Relaxed structures: Imm2 Cu2SnTe3(010) on I4/m Ba2CaWO6(112)

2 cells of Cu2SnTe3(010) on 1 of Ba2CaWO6(112), with [001] along [11-1]; the film is strained by −1.9% and −3.7% in the plane and +2.5% along its normal. The learned potential PET-MAD placed the film on the substrate, for up to three pairs of terminations. DFT then relaxed up to 6 Å on each side of the interface, with the rest of the substrate held and the rest of the film rigid, and the same atoms of each slab alone.

The interface (14 Ba, 7 Ca, 8 Cu, 42 O, 4 Sn, 12 Te and 7 W atoms), relaxed in r2SCAN+rVV10:
94
Lattice="5.9258 0 0 0 8.3789 0 0 0 48" pbc="T T F"
O 4.606 4.196 7.324
O 2.257 8.37 7.276
Ca 0.295 8.373 8.204
Ba 3.056 2.011 8.302
Ba 3.057 6.352 8.309
O 0.136 2.302 8.456
O 0.151 6.066 8.475
W 5.855 4.183 8.624
O 1.758 4.173 9.237
O 4.311 8.374 9.931
O 1.525 0.033 10.096
O 4.895 4.179 10.143
Ca 2.935 4.186 11.322
O 2.953 6.454 11.316
W 2.965 8.373 11.308
O 3.018 1.917 11.371
Ba 5.922 1.959 11.439
Ba 0.003 6.404 11.441
O 1.609 0 12.713
O 4.326 8.325 12.713
O 1.363 4.189 12.959
O 4.572 4.244 12.96
Ca 0.004 0 14.318
Ba 2.967 2.095 14.318
O 5.892 2.269 14.279
W 0.004 4.189 14.318
Ba 2.967 6.284 14.318
O 0.042 6.11 14.356
O 1.362 4.135 15.676
O 4.571 4.189 15.676
O 4.325 0 15.922
O 1.608 0.054 15.922
O 2.928 6.458 17.242
W 2.966 0 17.281
O 3.004 1.921 17.319
Ba 0.003 2.095 17.281
Ca 2.966 4.189 17.281
Ba 0.003 6.284 17.281
O 1.607 0 18.639
O 4.324 8.325 18.639
O 1.361 4.189 18.885
O 4.57 4.244 18.885
Ca 0.002 0 20.244
Ba 2.965 2.095 20.244
O 5.89 2.269 20.205
W 0.002 4.189 20.244
Ba 2.965 6.284 20.244
O 0.04 6.11 20.282
O 1.36 4.135 21.602
O 4.569 4.189 21.602
O 4.323 0 21.848
O 1.606 0.054 21.848
Ba 0.007 1.962 23.091
Ba 0.013 6.438 23.097
O 2.969 1.926 23.249
Ca 2.993 4.195 23.246
O 2.912 6.465 23.191
W 2.973 0.007 23.265
O 0.935 4.199 24.27
O 4.403 8.354 24.485
O 1.64 0.002 24.655
O 4.107 4.205 25.351
W 0.063 4.197 25.834
O 5.777 2.311 25.949
O 5.791 6.08 25.966
Ca 5.756 0.006 26.315
Ba 2.911 2.043 26.312
Ba 2.907 6.351 26.326
O 1.409 4.188 27.022
O 3.816 0.009 27.403
Cu 4.553 0.005 29.175
Te 0.291 2.005 29.2
Te 0.292 6.383 29.201
Cu 5.193 4.194 29.789
Te 3.535 0.005 31.497
Sn 1.596 2.041 31.616
Te 3.439 4.195 31.596
Sn 1.595 6.348 31.618
Cu 4.702 0.005 33.775
Cu 4.702 4.194 33.806
Te 0.158 2.101 33.97
Te 0.157 6.287 33.971
Te 3.141 0.005 35.813
Te 3.141 4.195 35.813
Cu 1.754 2.101 35.933
Cu 1.754 6.291 35.933
Te 0.489 2.1 38.146
Te 0.489 6.29 38.146
Sn 4.524 0.004 38.245
Sn 4.524 4.193 38.245
Cu 2.227 2.102 39.953
Cu 2.227 6.291 39.953
Te 3.355 0.005 40.731
Te 3.355 4.194 40.731

The strained slab of Imm2 Cu2SnTe3(010) alone (8 Cu, 4 Sn and 12 Te atoms), relaxed in r2SCAN+rVV10:
24
Lattice="5.9258 0 0 0 8.3789 0 0 0 25.6" pbc="T T F"
Te 0.414 2.099 6.963
Te 0.415 6.289 6.964
Cu 5.235 0.005 7.767
Cu 5.235 4.194 7.767
Sn 1.622 2.099 9.428
Sn 1.622 6.288 9.429
Te 3.514 0.004 9.573
Te 3.514 4.193 9.573
Te 0.241 2.093 11.844
Cu 4.781 4.188 11.779
Te 0.241 6.283 11.844
Cu 4.78 8.377 11.778
Te 3.183 4.18 13.744
Te 3.183 8.37 13.744
Cu 1.795 2.087 13.864
Cu 1.795 6.276 13.864
Te 0.531 2.086 16.077
Te 0.531 6.275 16.077
Sn 4.565 4.179 16.176
Sn 4.565 8.368 16.176
Cu 2.268 2.087 17.884
Cu 2.268 6.277 17.884
Te 3.397 4.18 18.662
Te 3.397 8.369 18.662

The interface (14 Ba, 7 Ca, 8 Cu, 42 O, 4 Sn, 12 Te and 7 W atoms), relaxed in r2SCAN+rVV10:
94
Lattice="5.9258 0 0 0 8.3789 0 0 0 48" pbc="T T F"
O 1.465 4.168 7.058
O 4.47 4.214 7.057
W 0.003 4.184 8.12
O 5.894 2.238 8.31
O 0.042 6.133 8.325
Ba 2.973 2.39 8.406
Ba 2.961 5.981 8.404
Ca 0.005 8.377 8.389
O 1.362 4.155 9.695
O 4.578 4.201 9.693
O 1.643 0.049 9.798
O 4.29 8.356 9.798
O 3.009 1.911 11.248
Ba 0.008 2.188 11.177
Ba 0.006 6.189 11.18
O 2.92 6.461 11.195
W 2.968 8.374 11.229
Ca 2.969 4.187 11.268
O 1.609 0 12.574
O 4.326 8.325 12.574
O 1.363 4.189 12.821
O 4.572 4.244 12.821
O 5.892 2.269 14.141
Ca 0.004 0 14.179
Ba 2.967 2.095 14.179
W 0.004 4.189 14.179
O 0.042 6.11 14.217
Ba 2.967 6.284 14.179
O 1.362 4.135 15.537
O 4.571 4.189 15.537
O 4.325 0 15.784
O 1.608 0.054 15.784
W 2.966 0 17.142
Ba 0.003 2.095 17.142
Ca 2.966 4.189 17.142
Ba 0.003 6.284 17.142
O 2.928 6.458 17.104
O 3.004 1.921 17.18
O 1.607 0 18.5
O 4.324 8.325 18.5
O 1.361 4.189 18.747
O 4.57 4.244 18.747
Ca 0.002 0 20.105
Ba 2.965 2.095 20.105
O 5.89 2.269 20.067
W 0.002 4.189 20.105
O 0.04 6.11 20.143
Ba 2.965 6.284 20.105
O 1.36 4.135 21.463
O 4.569 4.189 21.463
O 4.323 0 21.709
O 1.606 0.054 21.709
Ca 2.954 4.193 23.001
O 2.932 6.466 23.033
W 2.97 0.007 23.079
O 3.009 1.923 23.084
Ba 0.016 2.102 23.071
Ba 0.015 6.291 23.07
O 1.614 0.015 24.467
O 4.619 4.223 24.541
O 4.334 8.342 24.455
O 1.423 4.181 24.642
O 0.014 2.276 25.888
Ba 2.924 2.281 25.857
O 0.068 6.112 25.906
Ba 2.913 6.105 25.85
W 5.834 4.197 25.996
Ca 5.911 0.003 26.117
O 4.514 4.205 27.212
O 1.484 4.174 27.27
Te 3.212 8.378 28.327
Te 1.789 4.185 29.263
Cu 2.92 2.039 29.759
Cu 2.915 6.336 29.755
Sn 0.379 8.36 31.354
Sn 0.007 4.174 31.71
Te 4.185 1.965 31.934
Te 4.181 6.381 31.932
Te 1.399 8.362 34.045
Cu 2.838 2.05 34.114
Te 1.495 4.173 34.114
Cu 2.837 6.295 34.114
Te 4.493 2.078 36.022
Te 4.493 6.267 36.022
Cu 5.88 4.174 36.142
Cu 5.88 8.363 36.142
Te 1.218 4.173 38.355
Te 1.218 8.362 38.355
Sn 3.11 2.076 38.454
Sn 3.11 6.266 38.454
Cu 5.407 4.174 40.161
Cu 5.407 8.364 40.161
Te 4.278 2.078 40.94
Te 4.278 6.267 40.94
